Relaxed structures from a DFT study of cyclo[CCCH(O)CHCHCH] adsorbed on Mo(321)

They can include metastable forms and reference structures, such as a clean host or a free molecule. Learned potentials proposed many of the starting structures, and made any amorphous part.

A slab (C6H4Mo66O), relaxed in rev-vdW-DF2 with the first 30 atoms held:
77
Lattice="9.9571 0 0 -1.9914 11.1768 0 0 0 25" pbc="T T F"
Mo 0 0 6
Mo 7.966 1.863 6
Mo 5.974 3.726 6
Mo 3.983 5.588 6
Mo 1.991 7.451 6
Mo 0 9.314 6
Mo 2.987 0.532 6.841
Mo 0.996 2.395 6.841
Mo 8.961 4.258 6.841
Mo 6.97 6.121 6.841
Mo 4.978 7.983 6.841
Mo 2.987 9.846 6.841
Mo 5.974 1.065 7.683
Mo 3.983 2.927 7.683
Mo 1.991 4.79 7.683
Mo 0 6.653 7.683
Mo 7.966 8.516 7.683
Mo 5.974 10.379 7.683
Mo 8.961 1.597 8.525
Mo 6.97 3.46 8.525
Mo 4.978 5.322 8.525
Mo 2.987 7.185 8.525
Mo 0.996 9.048 8.525
Mo -0.996 10.911 8.525
Mo 3.983 0.266 9.366
Mo 1.991 2.129 9.366
Mo 0 3.992 9.366
Mo 7.966 5.854 9.366
Mo 5.974 7.717 9.366
Mo 3.983 9.58 9.366
Mo 6.982 0.797 10.216
Mo 4.994 2.655 10.198
Mo 2.998 4.528 10.235
Mo 1.015 6.376 10.21
Mo -0.966 8.245 10.223
Mo 6.992 10.113 10.207
Mo 0.035 1.302 11.059
Mo 7.991 3.175 11.052
Mo 6.016 5.044 11.08
Mo 4.028 6.892 11.086
Mo 2.036 8.738 11.08
Mo 0.049 10.621 11.067
Mo 3.015 1.854 11.92
Mo 0.978 3.71 11.867
Mo -0.976 5.588 11.885
Mo 7.013 7.454 11.89
Mo 5.014 9.281 11.916
Mo 3.017 11.17 11.9
Mo 4.026 4.236 12.742
Mo 0.004 7.968 12.75
Mo 7.973 0.517 12.754
Mo 5.977 2.395 12.773
Mo 7.987 9.836 12.759
Mo 1.94 6.067 12.851
Mo 0.941 1.061 13.472
Mo 8.936 2.948 13.462
Mo 7.025 4.812 13.478
Mo 2.987 8.568 13.517
Mo 0.991 10.425 13.475
Mo 4.934 6.644 13.585
Mo 7.915 7.2 14.206
Mo 5.98 9.039 14.23
Mo 3.969 10.921 14.216
Mo 4.011 1.662 14.288
Mo 1.782 3.384 14.272
Mo 0.039 5.349 14.438
C 3.448 5.266 14.623
C 3.014 6.664 14.741
O 3.335 3.013 15.708
C 1.965 7.005 15.672
C 3.158 4.442 15.908
H 1.726 8.055 15.877
C 1.638 4.612 16.212
C 1.206 6.008 16.313
H 3.806 4.767 16.747
H 1.293 3.958 17.021
H 0.472 6.304 17.07

A slab (C6H4Mo66O), relaxed in rev-vdW-DF2 with the first 30 atoms held:
77
Lattice="9.9571 0 0 -1.9914 11.1768 0 0 0 25" pbc="T T F"
Mo 0 0 6
Mo 7.966 1.863 6
Mo 5.974 3.726 6
Mo 3.983 5.588 6
Mo 1.991 7.451 6
Mo 0 9.314 6
Mo 2.987 0.532 6.841
Mo 0.996 2.395 6.841
Mo 8.961 4.258 6.841
Mo 6.97 6.121 6.841
Mo 4.978 7.983 6.841
Mo 2.987 9.846 6.841
Mo 5.974 1.065 7.683
Mo 3.983 2.927 7.683
Mo 1.991 4.79 7.683
Mo 0 6.653 7.683
Mo 7.966 8.516 7.683
Mo 5.974 10.379 7.683
Mo 8.961 1.597 8.525
Mo 6.97 3.46 8.525
Mo 4.978 5.322 8.525
Mo 2.987 7.185 8.525
Mo 0.996 9.048 8.525
Mo -0.996 10.911 8.525
Mo 3.983 0.266 9.366
Mo 1.991 2.129 9.366
Mo 0 3.992 9.366
Mo 7.966 5.854 9.366
Mo 5.974 7.717 9.366
Mo 3.983 9.58 9.366
Mo 6.979 0.802 10.209
Mo 4.99 2.655 10.228
Mo 2.996 4.521 10.2
Mo 1.019 6.379 10.207
Mo -0.968 8.25 10.213
Mo 6.988 10.116 10.202
Mo 0.026 1.303 11.053
Mo 7.991 3.185 11.079
Mo 6.022 5.04 11.082
Mo 4.017 6.888 11.069
Mo 2.044 8.739 11.093
Mo 0.044 10.61 11.066
Mo 2.984 1.821 11.871
Mo 1.023 3.717 11.866
Mo -0.935 5.59 11.899
Mo 7.036 7.44 11.877
Mo 5.014 9.317 11.899
Mo 3.007 11.157 11.925
Mo 3.971 4.15 12.734
Mo 7.983 0.53 12.759
Mo 6.033 2.364 12.802
Mo 2.014 6.052 12.841
Mo 0.048 7.968 12.766
Mo 7.989 9.836 12.756
Mo 0.963 1.021 13.475
Mo 8.991 2.94 13.46
Mo 4.992 6.726 13.471
Mo 0.952 10.37 13.507
Mo 6.876 4.779 13.606
Mo 3.002 8.59 13.59
Mo -0.105 5.269 14.231
Mo 7.941 7.192 14.198
Mo 6 9.08 14.225
Mo 3.968 10.843 14.238
Mo 3.88 1.613 14.296
Mo 1.933 3.399 14.331
C 4.85 4.963 14.608
O 3.15 6.648 14.635
C 5.362 3.612 14.723
C 3.825 5.564 15.548
C 4.843 2.829 15.835
C 2.872 4.499 15.996
C 3.48 3.161 16.229
H 4.231 6.189 16.364
H 5.5 2.24 16.48
H 2.179 4.806 16.792
H 3.058 2.596 17.066

A slab (C6H4Mo66O), relaxed in rev-vdW-DF2 with the first 30 atoms held:
77
Lattice="9.9571 0 0 -1.9914 11.1768 0 0 0 25" pbc="T T F"
Mo 0 0 6
Mo 7.966 1.863 6
Mo 5.974 3.726 6
Mo 3.983 5.588 6
Mo 1.991 7.451 6
Mo 0 9.314 6
Mo 2.987 0.532 6.841
Mo 0.996 2.395 6.841
Mo 8.961 4.258 6.841
Mo 6.97 6.121 6.841
Mo 4.978 7.983 6.841
Mo 2.987 9.846 6.841
Mo 5.974 1.065 7.683
Mo 3.983 2.927 7.683
Mo 1.991 4.79 7.683
Mo 0 6.653 7.683
Mo 7.966 8.516 7.683
Mo 5.974 10.379 7.683
Mo 8.961 1.597 8.525
Mo 6.97 3.46 8.525
Mo 4.978 5.322 8.525
Mo 2.987 7.185 8.525
Mo 0.996 9.048 8.525
Mo -0.996 10.911 8.525
Mo 3.983 0.266 9.366
Mo 1.991 2.129 9.366
Mo 0 3.992 9.366
Mo 7.966 5.854 9.366
Mo 5.974 7.717 9.366
Mo 3.983 9.58 9.366
Mo 6.986 0.801 10.204
Mo 5.011 2.652 10.221
Mo 3.016 4.516 10.209
Mo 1.008 6.378 10.204
Mo -0.982 8.252 10.215
Mo 6.988 10.11 10.224
Mo 0.049 1.327 11.059
Mo 8.004 3.154 11.075
Mo 6.021 5.014 11.077
Mo 4.019 6.885 11.07
Mo 2.017 8.751 11.061
Mo 0.029 10.646 11.075
Mo 3.054 1.868 11.912
Mo 1.067 3.713 11.896
Mo -0.962 5.559 11.902
Mo 6.993 7.425 11.907
Mo 4.988 9.284 11.9
Mo 2.999 11.167 11.875
Mo 8.052 0.511 12.705
Mo 1.998 6.119 12.748
Mo 4.025 4.247 12.782
Mo 0.002 7.976 12.765
Mo 8.019 9.809 12.79
Mo 6.057 2.372 12.855
Mo 6.954 4.845 13.488
Mo 4.931 6.642 13.498
Mo 2.951 8.47 13.499
Mo 0.986 10.409 13.472
Mo 0.961 1.107 13.578
Mo 8.965 3.01 13.616
Mo 2.025 3.475 14.229
Mo -0.013 5.366 14.213
Mo 7.917 7.15 14.234
Mo 5.976 9.079 14.245
Mo 3.841 10.825 14.183
Mo 3.884 1.6 14.296
C 7.191 10.894 14.709
C 7.774 0.045 14.879
O 6.005 1.671 14.988
C 0.156 0.471 15.539
C 7.298 1.241 15.689
C 8.35 2.314 15.655
C -0.235 1.832 15.799
H -1.052 11.162 16.122
H 8.119 3.195 16.269
H 0.442 2.439 16.413
H 6.957 0.996 16.712
